Relaxed point defects in Ba15Lu15ScIr4O45 (P1)

Each is one defect in a periodic cell, named by the atoms that it adds and removes. Nearby atoms may have rearranged, and its site needn't be the most stable one. Unless it was free, the lattice is the bulk crystal's, which may come from another functional.

Sc in place of one O atom (Ba15Ir4Lu15O44Sc2, charge -1), loosely relaxed in r2SCAN:
80
Lattice="-10.217 0.0002 0.0001 3.4058 -5.8982 -8.1671 1.7022 -8.8473 8.1687" pbc="T T T"
Ir -0.091 -5.879 -7.072
Ba -3.372 -5.957 -6.362
O -5.891 -7.444 -5.885
O 1.573 -5.558 -5.831
O -0.962 -4.512 -5.794
O -5.949 -4.379 -5.821
Lu -6.898 -5.938 -4.625
Lu -1.871 -8.985 -4.393
Lu -5.048 -8.838 -4.205
Lu -0.063 -6.023 -4.233
O -5.832 -10.451 -3.098
O -6.16 -7.424 -3.052
O 1.728 -5.803 -2.969
O -5.893 -4.587 -3.008
O -1.007 -4.413 -2.931
O -3.404 -2.783 -2.919
O -0.935 -10.343 -2.816
O -3.403 -8.677 -2.846
O -0.827 -7.39 -2.704
Ba -8.63 -3.028 -2.46
Ba 1.589 -8.824 -2.427
Ba -3.421 -11.751 -2.348
Ba -3.326 -5.91 -2.32
Lu 3.419 -11.662 -1.524
Lu -6.814 -5.992 -1.547
Lu -1.724 -2.913 -1.456
Lu -1.706 -8.831 -1.382
Ba -5.407 -3.009 -0.771
O 2.44 -13.091 -0.384
O -2.494 -13.181 -0.254
O 2.579 -10.184 -0.262
Ba 0.075 -6.015 -0.326
O -5.06 -5.875 -0.26
O -7.675 -4.384 -0.339
O 0.12 -2.982 -0.319
O -7.783 -1.499 -0.335
O -5.081 -11.798 -0.227
O 2.48 -7.413 -0.233
O -2.641 -10.286 -0.135
O 0.04 -8.868 -0.15
O -2.582 -7.281 -0.148
O -2.72 -4.266 -0.113
O -2.498 -1.412 -0.059
Ba 0.058 -11.775 -0.044
Ba -5.1 -8.8 -0.027
Sc -3.401 -11.799 0.965
Ir 1.713 -8.855 1.034
Ir -3.427 -5.837 1.04
Ir -8.435 -2.96 0.952
Sc -3.547 -2.395 1.546
Ba 3.353 -11.773 1.806
Ba -6.773 -5.869 1.799
Ba -1.686 -8.798 1.914
Ba -1.099 -3.439 1.888
O -6.856 -8.871 2.325
O -4.241 -7.277 2.318
O -1.762 -5.97 2.349
O 1.133 -4.478 2.306
O -4.179 -4.335 2.332
O -6.815 -2.903 2.287
O -1.786 -11.773 2.397
O -4.206 -10.355 2.367
O 0.91 -10.296 2.363
O 0.885 -7.487 2.359
Lu -0.027 -11.815 3.626
Lu -5.102 -8.823 3.573
Lu 0.072 -5.96 3.6
Lu -3.436 -11.815 3.932
Lu 1.719 -8.841 3.978
Lu -3.404 -5.86 3.99
O -6.722 -8.556 5.131
O -4.016 -7.585 5.129
O -1.593 -5.676 5.079
O -4.56 -10.424 5.153
O 0.896 -10.408 5.209
O 0.7 -7.368 5.168
Ba -1.649 -8.748 5.894
Lu -5.129 -8.822 6.64
O -3.387 -8.976 7.896
Ba 1.629 -8.837 8.14

Sc in place of one O atom (Ba15Ir4Lu15O44Sc2, charge +2, atomic moments summing to 0.4 μB), loosely relaxed in r2SCAN:
80
Lattice="-10.217 0.0002 0.0001 3.4058 -5.8982 -8.1671 1.7022 -8.8473 8.1687" pbc="T T T"
Ir -0.088 -5.89 -7.147
Ba -3.441 -5.933 -6.292
O -5.885 -7.373 -5.939
O -0.956 -7.296 -5.922
O 1.563 -6.019 -5.83
O -0.935 -4.522 -5.793
O -6.193 -4.216 -5.824
Lu -1.689 -8.918 -4.715
Lu -6.833 -5.894 -4.628
Lu -5.085 -8.822 -4.407
Lu -0.011 -5.969 -4.19
O -1.283 -10.463 -3.155
O -3.227 -8.381 -3.247
O -0.404 -7.801 -3.211
O -6.031 -7.35 -3.095
O -5.812 -10.36 -3.002
O 1.8 -5.797 -3.024
O -5.902 -4.558 -3.016
O -0.99 -4.46 -2.986
O -3.407 -2.923 -2.958
O 1.714 -11.441 -2.914
Ba -3.354 -5.671 -2.458
Ba -3.427 -11.858 -2.424
Ba 1.924 -8.794 -2.402
Ba -8.583 -2.978 -2.347
Lu -1.426 -8.878 -1.617
Lu 3.337 -11.76 -1.477
Lu -6.762 -5.883 -1.542
Lu -1.742 -2.931 -1.482
Ba -4.549 -8.519 -1.171
O -2.542 -10.345 -0.356
O 0.3 -9.009 -0.377
O -2.371 -7.268 -0.437
O -4.993 -5.833 -0.357
O -7.698 -1.595 -0.252
O -2.889 -13.271 -0.215
O 2.484 -13.21 -0.163
O -7.786 -4.52 -0.25
O -2.53 -4.488 -0.204
O -0.002 -2.906 -0.237
O -2.648 -1.44 -0.208
O -5.355 -11.126 -0.064
O -7.002 -7.964 -0.143
Ba -5.151 -2.947 -0.119
Ba -0.086 -0.121 -0.097
Ba -0.082 -11.835 -0.046
Ba -0.068 -5.802 0.051
Ir -3.388 -5.952 0.946
Sc -3.505 -11.705 0.955
Sc -5.859 -9.458 1.015
Ir 1.857 -9.233 0.955
Ir -8.56 -3.001 0.96
Ba -1.693 -8.78 1.751
Ba -6.794 -5.965 1.807
Ba -1.799 -2.956 1.864
Ba 3.15 -12.122 2.069
O -4.162 -4.547 2.24
O -6.881 -3.149 2.208
O -1.914 -11.869 2.325
O 0.707 -10.286 2.283
O -4.335 -10.242 2.304
O -4.433 -7.336 2.266
O -1.788 -5.987 2.328
O 0.693 -4.291 2.312
O 1.091 -7.232 2.54
O -6.995 -9.281 2.588
Lu -0.122 -11.776 3.597
Lu -0.04 -5.847 3.626
Lu -5.082 -8.802 3.784
Lu -3.484 -11.74 3.985
Lu 1.567 -8.804 4.022
Lu -3.423 -5.951 3.952
O 0.87 -10.471 5.182
O -4.517 -10.337 5.232
O -6.815 -8.601 5.193
O -4.231 -7.451 5.292
O 0.666 -7.311 5.375
Ba -1.777 -8.832 5.894
Lu -5.216 -8.844 6.753
O -3.472 -8.784 7.997

Sc in place of one O atom (Ba15Ir4Lu15O44Sc2, charge +4, atomic moments summing to 0.4 μB), loosely relaxed in r2SCAN:
80
Lattice="-10.217 0.0002 0.0001 3.4058 -5.8982 -8.1671 1.7022 -8.8473 8.1687" pbc="T T T"
Ir 0.031 -5.831 -7.001
Ba -3.438 -6.002 -6.286
O -5.896 -7.467 -5.799
O -5.734 -4.453 -5.795
O -0.922 -4.484 -5.771
O 1.613 -5.507 -5.721
O -0.664 -7.271 -5.555
Lu -6.803 -5.897 -4.575
Lu -1.758 -8.85 -4.505
Lu -5.038 -8.833 -4.121
Lu 0.023 -5.796 -4.098
O -0.904 -10.149 -2.989
O -3.245 -8.577 -2.965
O -5.907 -7.268 -2.984
O 1.719 -6.224 -2.981
O -6.224 -4.45 -3.03
O -5.853 -10.43 -2.929
O -0.959 -4.402 -2.86
O -3.42 -2.921 -2.901
Ba -8.722 -2.899 -2.384
Ba -3.425 -11.821 -2.31
Ba 1.714 -8.959 -2.267
Ba -3.514 -5.87 -2.268
Lu -6.931 -6.05 -1.491
Lu 3.405 -11.804 -1.412
Lu -1.743 -8.817 -1.369
Lu -1.718 -2.94 -1.437
Ba -5.711 -3.188 -0.945
O -7.844 -4.466 -0.286
O -7.815 -1.52 -0.289
O 2.393 -13.296 -0.164
O -2.31 -13.189 -0.151
O -5.041 -11.957 -0.196
O -2.655 -10.273 -0.224
O 2.578 -10.264 -0.152
O 0.041 -8.852 -0.178
O 2.506 -7.457 -0.156
O -2.571 -7.213 -0.185
O -5.13 -5.857 -0.211
O 0.02 -3.054 -0.171
O -2.935 -4.076 -0.064
Ba -5.124 -8.778 0.027
O -2.369 -1.369 0.034
O -4.948 -0.72 -0.034
Ba 0.052 -11.681 0.076
Ba 0.053 -5.976 0.067
Sc -3.869 -2.409 0.902
Sc -3.357 -11.797 0.982
Ir -8.505 -2.987 1.023
Ir 1.7 -8.854 1.097
Ir -3.453 -5.762 1.051
Ba 3.432 -11.67 1.92
Ba -1.704 -8.755 1.93
Ba -6.798 -5.859 1.856
Ba -1.253 -3.116 2.065
O -4.157 -4.219 2.258
O -6.847 -2.931 2.332
O -1.77 -11.579 2.408
O -4.293 -10.377 2.362
O 0.922 -10.267 2.439
O -6.884 -8.793 2.402
O 0.857 -7.445 2.396
O -4.186 -7.236 2.369
O -1.774 -5.771 2.378
O 0.994 -4.402 2.407
Lu -5.097 -8.799 3.619
Lu -0.049 -11.76 3.651
Lu 0.035 -5.92 3.684
Lu -3.438 -11.776 3.92
Lu 1.701 -8.826 4.039
Lu -3.375 -5.852 4.029
O -4.414 -10.323 5.185
O -4.091 -7.502 5.227
O 0.701 -7.368 5.244
O -1.61 -5.774 5.197
O 0.815 -10.385 5.267
O -6.722 -8.687 5.258
Ba -1.683 -8.842 5.896
Lu -5.095 -8.846 6.695
Ba -8.489 -8.838 8.126

Sc in place of one Ba atom (Ba14Ir4Lu15O45Sc2, charge +1), relaxed in r2SCAN:
80
Lattice="-10.217 0.0002 0.0001 3.4058 -5.8982 -8.1671 1.7022 -8.8473 8.1687" pbc="T T T"
Ir 0.018 -5.904 -7.151
Ba -3.397 -5.901 -6.177
O -5.877 -7.403 -5.853
O -0.904 -7.24 -5.857
O 1.624 -6.067 -5.821
O -0.687 -4.443 -5.813
O -6.105 -4.23 -5.732
Lu -1.716 -8.775 -4.626
Lu -6.827 -5.905 -4.621
Lu -0.036 -5.905 -4.158
Lu -5.104 -8.738 -4.145
Lu -5.032 -2.985 -4.128
O -1.424 -10.377 -3.113
O -3.31 -7.845 -3.083
O -0.42 -7.724 -3.12
O -6.462 -7.483 -3.077
O 1.825 -5.362 -3.08
O -1.7 -4.815 -3.068
O -3.253 -2.391 -3.109
O -5.73 -10.461 -2.972
O -5.176 -4.942 -3.016
Ba -3.454 -11.907 -2.324
Ba 1.74 -8.91 -2.302
Ba -8.477 -2.841 -2.274
Sc -3.419 -5.868 -2.004
Lu -1.71 -8.744 -1.569
Lu -6.76 -5.901 -1.555
Lu -1.761 -2.97 -1.575
Lu 3.392 -11.787 -1.463
O -2.561 -7.144 -0.417
O -4.947 -5.991 -0.407
O -2.747 -4.505 -0.434
O -2.632 -10.233 -0.263
O -2.588 -1.464 -0.267
O 2.564 -13.307 -0.205
O -2.617 -13.241 -0.191
O -5.118 -11.762 -0.173
O 2.494 -10.299 -0.176
O 0 -8.781 -0.242
O 2.566 -7.37 -0.229
O -7.591 -4.39 -0.22
O -0.001 -3.015 -0.247
O -7.656 -1.505 -0.156
Ba 0.011 -11.783 -0.017
Ba -5.169 -8.832 0.02
Ba 0.068 -5.872 0.029
Ba -5.114 -2.877 -0.022
Ba -0.034 -0.038 -0.026
Sc -3.426 -11.745 0.987
Ir 1.676 -8.812 1.022
Ir -3.414 -5.867 0.967
Ir -8.519 -2.968 1.029
Ba -1.718 -8.758 1.826
Ba -6.795 -5.861 1.85
Ba -1.707 -2.949 1.838
Ba 3.358 -11.812 1.914
O -1.786 -11.966 2.332
O 0.745 -10.19 2.308
O 0.935 -7.356 2.348
O -4.258 -7.244 2.344
O -1.801 -5.882 2.335
O -4.191 -4.422 2.292
O -4.043 -10.274 2.415
O -6.894 -8.907 2.352
O 0.819 -4.302 2.381
O -6.911 -3.031 2.362
Lu -0.033 -11.82 3.534
Lu -5.1 -8.851 3.629
Lu -0.005 -5.862 3.618
Lu 1.692 -8.887 3.977
Lu -3.482 -5.849 3.97
O 1.171 -10.72 5.065
O -4.482 -10.431 5.216
O -6.754 -8.703 5.195
O -4.156 -7.521 5.17
O 0.623 -7.426 5.171
O -1.672 -5.657 5.155
Ba -1.764 -8.752 5.839
Lu -5.108 -8.845 6.74
O -3.36 -8.78 7.972

Ir in place of one O atom (Ba15Ir5Lu15O44Sc, charge +1, atomic moments summing to 1.9 μB), loosely relaxed in r2SCAN:
80
Lattice="-10.217 0.0002 0.0001 3.4058 -5.8982 -8.1671 1.7022 -8.8473 8.1687" pbc="T T T"
Ir 0.022 -5.919 -7.159
Ba -3.382 -5.997 -6.349
O 1.639 -5.824 -5.881
O -0.768 -4.526 -5.867
O -5.858 -7.39 -5.847
O -6.073 -4.262 -5.793
Lu -6.837 -5.888 -4.607
Lu -1.921 -8.955 -4.273
Lu -0.014 -5.927 -4.178
Lu -5.175 -8.858 -4.146
O -1.102 -4.473 -3.051
O -5.792 -10.55 -3.043
O -6.319 -7.458 -3.03
O -0.912 -7.474 -2.954
O 1.741 -5.688 -3.019
O -5.781 -4.633 -3.003
O -3.337 -2.688 -2.976
O -1.108 -10.397 -2.887
O -3.486 -8.695 -2.787
Ba -8.533 -2.953 -2.395
Ba -3.446 -11.792 -2.313
Ba 1.612 -8.841 -2.345
Ba -3.36 -5.905 -2.319
Lu 3.388 -11.742 -1.496
Lu -6.834 -5.947 -1.514
Lu -1.672 -2.922 -1.507
Lu -1.744 -8.802 -1.335
Ba -5.226 -3.044 -0.643
O 2.508 -10.237 -0.259
O -5.069 -5.855 -0.251
O -7.677 -4.389 -0.259
O -2.529 -4.446 -0.252
O 0.142 -2.946 -0.303
O -7.649 -1.528 -0.254
O -2.409 -1.288 -0.305
O -2.575 -13.253 -0.224
O 2.499 -13.208 -0.234
O -5.086 -11.738 -0.215
O 0.038 -8.776 -0.191
O 2.516 -7.406 -0.217
Ba 0.019 -11.774 -0.057
O -2.528 -10.34 -0.133
O -2.619 -7.291 -0.115
Ba -5.14 -8.796 -0.025
Ba 0.041 -5.92 -0.048
Sc -3.399 -11.801 0.989
Ir 1.7 -8.84 1.026
Ir -3.429 -5.8 1.037
Ir -8.459 -2.957 1.019
Ba 3.382 -11.764 1.845
Ba -6.813 -5.844 1.826
Ba -1.352 -3.1 1.811
Ba -1.688 -8.796 1.935
Ir -4.046 -2.093 1.891
O 0.823 -10.252 2.314
O -6.867 -8.935 2.327
O 0.931 -7.413 2.344
O -1.779 -5.898 2.339
O 0.915 -4.387 2.328
O -4.18 -4.271 2.349
O -1.77 -11.973 2.381
O -4.059 -10.266 2.389
O -4.343 -7.164 2.357
O -6.953 -3.035 2.483
Lu 0.002 -11.821 3.573
Lu -5.099 -8.808 3.582
Lu 0.014 -5.921 3.601
Lu -3.402 -11.797 3.96
Lu 1.718 -8.848 3.971
Lu -3.41 -5.859 3.988
O 1.049 -10.526 5.123
O -4.033 -7.566 5.132
O -1.631 -5.623 5.131
O -4.526 -10.411 5.174
O -6.721 -8.571 5.155
O 0.604 -7.433 5.164
Ba -1.664 -8.792 5.804
Lu -5.086 -8.83 6.655
O -3.308 -8.797 7.9
Ba -8.5 -8.846 8.086

Ir in place of one O atom (Ba15Ir5Lu15O44Sc, charge -1), loosely relaxed in r2SCAN:
80
Lattice="-10.217 0.0002 0.0001 3.4058 -5.8982 -8.1671 1.7022 -8.8473 8.1687" pbc="T T T"
Ir 0.061 -5.813 -7.166
Ba -3.741 -5.802 -6.335
Ir -1.501 -7.37 -6.15
O -5.915 -7.408 -5.853
O 1.635 -6.017 -5.82
O -6.105 -4.276 -5.8
O -0.557 -4.285 -5.831
Lu -6.86 -5.915 -4.58
Lu -1.748 -9.069 -4.369
Lu -5.104 -8.854 -4.211
Lu -0.066 -5.929 -4.233
O -5.687 -10.561 -3.108
O -0.646 -7.619 -2.954
O -6.219 -7.464 -3.015
O 1.756 -5.669 -3.011
O -5.733 -4.672 -3.013
O -1.144 -4.491 -3.025
O -3.341 -2.654 -2.985
O -3.369 -8.769 -2.873
O -0.961 -10.477 -2.8
Ba -3.353 -5.979 -2.392
Ba -8.559 -2.963 -2.354
Ba -3.377 -11.764 -2.336
Ba 1.666 -8.829 -2.337
Lu 3.451 -11.704 -1.536
Lu -6.823 -5.936 -1.516
Lu -1.719 -2.953 -1.496
Lu -1.651 -8.831 -1.397
Ba -5.154 -3.06 -0.37
O -2.613 -13.207 -0.283
O 2.714 -13.224 -0.317
O -7.707 -1.516 -0.276
O -2.532 -1.388 -0.263
O -5.036 -11.612 -0.249
O 2.519 -10.249 -0.249
O 0.076 -8.748 -0.169
O 2.564 -7.417 -0.22
O -2.549 -7.29 -0.229
O -5.068 -5.916 -0.245
O -2.613 -4.468 -0.243
O -7.682 -4.394 -0.249
O 0.037 -2.951 -0.229
O -2.48 -10.317 -0.118
Ba 0.068 -11.802 -0.031
Ba -5.094 -8.783 -0.042
Ba 0.004 -5.862 -0.015
Sc -3.406 -11.75 0.97
Ir 1.728 -8.826 1.035
Ir -3.424 -5.92 1.034
Ir -8.513 -2.948 1.006
Ba 3.399 -11.766 1.82
Ba -6.787 -5.888 1.838
Ba -1.847 -2.952 1.834
Ba -1.669 -8.804 1.908
O -6.845 -8.948 2.333
O 1.003 -7.366 2.333
O -4.246 -7.341 2.305
O -1.771 -6.014 2.326
O 0.81 -4.315 2.301
O -1.765 -11.959 2.387
O -4.057 -10.317 2.399
O 0.795 -10.171 2.36
O -6.877 -3.06 2.371
O -4.254 -4.641 2.472
Lu 0.017 -11.794 3.583
Lu -5.088 -8.862 3.591
Lu 0.029 -5.882 3.558
Lu -3.408 -11.807 4.001
Lu 1.731 -8.829 3.983
Lu -3.356 -5.956 4.013
O -6.707 -8.537 5.144
O -3.998 -7.654 5.112
O 0.604 -7.413 5.122
O -1.563 -5.567 5.1
O -4.59 -10.455 5.173
O 1.047 -10.501 5.173
Ba -1.637 -8.808 5.849
Lu -5.075 -8.845 6.683
O -3.296 -8.618 7.856
Ba 1.611 -8.886 8.081

Ir in place of one O atom (Ba15Ir5Lu15O44Sc, charge -3), loosely relaxed in r2SCAN:
80
Lattice="-10.217 0.0002 0.0001 3.4058 -5.8982 -8.1671 1.7022 -8.8473 8.1687" pbc="T T T"
Ir 0.003 -5.857 -7.123
Ba -3.413 -5.924 -6.309
O -5.865 -7.381 -5.901
O 1.693 -5.871 -5.883
O -0.602 -4.295 -5.797
O -6.044 -4.248 -5.843
Ir -1.039 -7.489 -5.516
Lu -6.788 -5.872 -4.653
Lu -2.085 -9.472 -4.517
Lu -5.172 -8.856 -4.231
Lu 0.056 -5.783 -4.032
O -5.841 -10.473 -3.08
O -6.345 -7.467 -3.088
O 1.933 -5.371 -3.095
O -5.535 -4.759 -3.097
O -3.329 -2.516 -3.059
O -1.133 -4.337 -3.006
O -0.869 -10.356 -2.873
O -3.42 -8.765 -2.863
Ba 1.598 -8.845 -2.399
Ba -3.239 -5.996 -2.39
Ba -3.428 -11.808 -2.315
O -0.469 -7.093 -2.315
Ba -8.604 -2.864 -2.329
Lu -6.777 -5.892 -1.571
Lu 3.427 -11.687 -1.527
Lu -1.607 -8.797 -1.498
Lu -1.79 -2.897 -1.489
O -2.593 -13.272 -0.261
O 2.635 -13.187 -0.338
O 2.516 -10.244 -0.254
O 2.516 -7.442 -0.349
O -5.05 -5.972 -0.299
O -2.621 -4.476 -0.259
O -7.749 -4.421 -0.293
O -0.032 -2.823 -0.283
O -5.06 -11.641 -0.226
O -2.469 -10.35 -0.194
O -2.587 -7.413 -0.212
O -7.653 -1.563 -0.235
O -2.626 -1.398 -0.233
O 0.056 -8.927 -0.146
Ba -5.058 -8.817 -0.115
Ba -0.017 -5.895 -0.057
Ba 0.07 -11.805 -0.038
Ba -5.162 -2.996 0.002
Sc -3.366 -11.786 0.953
Ir 1.726 -8.836 1.005
Ir -3.421 -5.977 0.981
Ir -8.597 -2.978 0.969
Ba -6.835 -6.024 1.735
Ba 3.399 -11.82 1.825
Ba -1.682 -8.833 1.861
Ba -1.812 -2.968 1.853
O -1.729 -11.969 2.349
O 0.855 -10.172 2.346
O -6.839 -8.912 2.317
O -4.236 -7.382 2.267
O 0.95 -7.384 2.322
O -1.808 -6.038 2.333
O -4.273 -4.663 2.277
O 0.653 -4.267 2.311
O -7.058 -3.247 2.263
O -4.02 -10.307 2.373
Lu 0.021 -11.733 3.582
Lu -5.088 -8.874 3.57
Lu -0.01 -5.886 3.557
Lu -3.38 -11.811 3.989
Lu 1.731 -8.8 3.972
Lu -3.415 -5.953 3.954
O -4.624 -10.477 5.121
O -6.714 -8.597 5.149
O -4.025 -7.647 5.118
O 0.695 -7.347 5.137
O -1.618 -5.705 5.104
O 0.986 -10.395 5.185
Ba -1.64 -8.748 5.863
Lu -5.086 -8.886 6.675
O -3.357 -8.78 7.912
Ba 1.625 -8.868 8.118

Ir in place of one O atom (Ba15Ir5Lu15O44Sc, charge -2, atomic moments summing to 0.7 μB), loosely relaxed in r2SCAN:
80
Lattice="-10.217 0.0002 0.0001 3.4058 -5.8982 -8.1671 1.7022 -8.8473 8.1687" pbc="T T T"
Ir 0.023 -5.827 -7.141
Ba -3.469 -5.903 -6.323
O -5.861 -7.391 -5.89
O 1.697 -5.863 -5.89
O -6.026 -4.265 -5.845
O -0.585 -4.288 -5.796
Ir -1.014 -7.446 -5.61
Lu -6.792 -5.878 -4.65
Lu -2.034 -9.37 -4.539
Lu -5.176 -8.86 -4.219
Lu 0.063 -5.768 -4.027
O -5.808 -10.504 -3.074
O -6.365 -7.482 -3.084
O 1.926 -5.378 -3.086
O -5.547 -4.764 -3.094
O -3.326 -2.535 -3.052
O -1.123 -4.341 -2.995
O -0.907 -10.356 -2.897
O -3.402 -8.718 -2.899
Ba 1.602 -8.852 -2.383
O -0.503 -7.143 -2.397
Ba -3.252 -5.971 -2.377
Ba -3.414 -11.799 -2.33
Ba -8.592 -2.868 -2.324
Lu -6.777 -5.9 -1.564
Lu 3.421 -11.713 -1.523
Lu -1.629 -8.803 -1.485
Lu -1.784 -2.893 -1.483
O -2.594 -13.263 -0.272
O 2.62 -13.211 -0.304
O 2.52 -10.251 -0.251
O 2.515 -7.434 -0.328
O -5.059 -5.975 -0.282
O -7.739 -4.428 -0.28
O -0.019 -2.833 -0.273
O -5.055 -11.668 -0.243
O -2.488 -10.346 -0.199
O 0.051 -8.914 -0.152
O -2.577 -7.389 -0.208
O -2.624 -4.469 -0.246
O -7.649 -1.559 -0.228
O -2.607 -1.376 -0.238
Ba -5.073 -8.816 -0.095
Ba -0.019 -5.911 -0.08
Ba 0.062 -11.799 -0.022
Ba -5.171 -3.025 -0.048
Sc -3.371 -11.786 0.952
Ir 1.723 -8.839 1.009
Ir -3.431 -5.97 0.994
Ir -8.587 -2.986 0.978
Ba 3.411 -11.803 1.839
Ba -6.849 -6.021 1.758
Ba -1.765 -2.99 1.841
Ba -1.686 -8.83 1.865
O -1.728 -11.964 2.347
O 0.848 -10.173 2.347
O -6.844 -8.912 2.32
O -4.246 -7.375 2.28
O 0.947 -7.391 2.324
O -1.81 -6.024 2.338
O -4.31 -4.678 2.3
O 0.67 -4.285 2.312
O -7.051 -3.266 2.288
O -4.039 -10.32 2.369
Lu 0.024 -11.734 3.583
Lu -5.089 -8.878 3.572
Lu -0.01 -5.898 3.557
Lu -3.377 -11.817 3.993
Lu 1.729 -8.81 3.976
Lu -3.406 -5.953 3.96
O -4.607 -10.47 5.129
O -4.04 -7.633 5.116
O 0.676 -7.368 5.143
O -1.617 -5.697 5.11
O 0.991 -10.406 5.191
O -6.712 -8.591 5.15
Ba -1.655 -8.767 5.851
Lu -5.077 -8.879 6.675
O -3.347 -8.754 7.912
Ba 1.639 -8.866 8.109

Ir in place of one Ba atom (Ba14Ir5Lu15O45Sc, charge +1, atomic moments summing to 1.9 μB), loosely relaxed in r2SCAN:
80
Lattice="-10.217 0.0002 0.0001 3.4058 -5.8982 -8.1671 1.7022 -8.8473 8.1687" pbc="T T T"
Ir 0.007 -5.795 -7.123
Ba -3.37 -5.935 -6.352
O -5.726 -7.336 -5.86
O -0.645 -7.329 -5.928
O 1.614 -5.683 -5.828
O -0.843 -4.452 -5.786
O -5.976 -4.32 -5.792
Lu -1.69 -8.859 -4.62
Lu -6.813 -5.925 -4.605
Lu -5.098 -8.844 -4.255
Lu 0.039 -5.876 -4.16
O -1.187 -10.41 -3.132
O -3.301 -8.543 -3.098
O -0.698 -7.569 -3.112
O -5.795 -10.485 -3.025
O -6.169 -7.432 -3.023
O 1.789 -5.719 -3.007
O -5.812 -4.619 -2.975
O -1.041 -4.451 -2.92
O -3.376 -2.779 -2.867
Ba -3.463 -11.775 -2.36
Ba 1.712 -8.833 -2.447
Ba -8.615 -2.969 -2.406
Ba -3.428 -5.906 -2.343
Lu 3.383 -11.765 -1.512
Lu -1.686 -8.837 -1.532
Lu -6.835 -5.979 -1.508
Lu -1.665 -2.955 -1.376
Ba -5.468 -2.973 -0.59
O -2.545 -10.353 -0.264
O 0.054 -8.837 -0.27
O -2.616 -7.37 -0.264
O -7.738 -4.424 -0.283
O 0.122 -2.944 -0.275
O -7.728 -1.486 -0.292
O -2.527 -13.237 -0.207
O 2.465 -13.245 -0.234
O -5.095 -11.768 -0.221
O 2.504 -10.269 -0.246
O 2.537 -7.454 -0.219
O -5.042 -5.877 -0.231
Ba 0.043 -11.759 0.017
Ba -5.143 -8.839 -0.049
O -2.516 -4.466 0.011
O -2.537 -1.427 0.004
Ba 0.027 -5.818 0.078
Ba 0.008 -0.128 0.077
Sc -3.404 -11.794 0.959
Ir 1.69 -8.861 1.017
Ir -3.399 -5.993 1.027
Ir -8.475 -2.951 0.984
Ir -3.054 -2.946 1.271
Ba 3.406 -11.765 1.847
Ba -1.644 -8.866 1.83
Ba -6.849 -5.905 1.833
O -4.011 -4.456 2.243
O -6.903 -8.947 2.333
O 0.962 -7.4 2.342
O -4.374 -7.276 2.306
O -1.797 -6.189 2.329
O 1.001 -4.405 2.294
O -6.81 -3.015 2.257
O -1.767 -11.857 2.417
O -4.128 -10.324 2.354
O 0.822 -10.239 2.381
Lu -5.122 -8.859 3.567
Lu -0.009 -5.854 3.558
Lu -0.025 -11.786 3.67
Lu -3.417 -11.811 3.973
Lu 1.681 -8.821 3.994
Lu -3.378 -5.937 3.982
O -6.733 -8.526 5.14
O -3.98 -7.644 5.107
O 0.545 -7.392 5.121
O -1.636 -5.594 5.118
O -4.58 -10.436 5.168
O 0.911 -10.433 5.254
Ba -1.664 -8.853 5.849
Lu -5.116 -8.803 6.643
O -3.335 -8.89 7.937
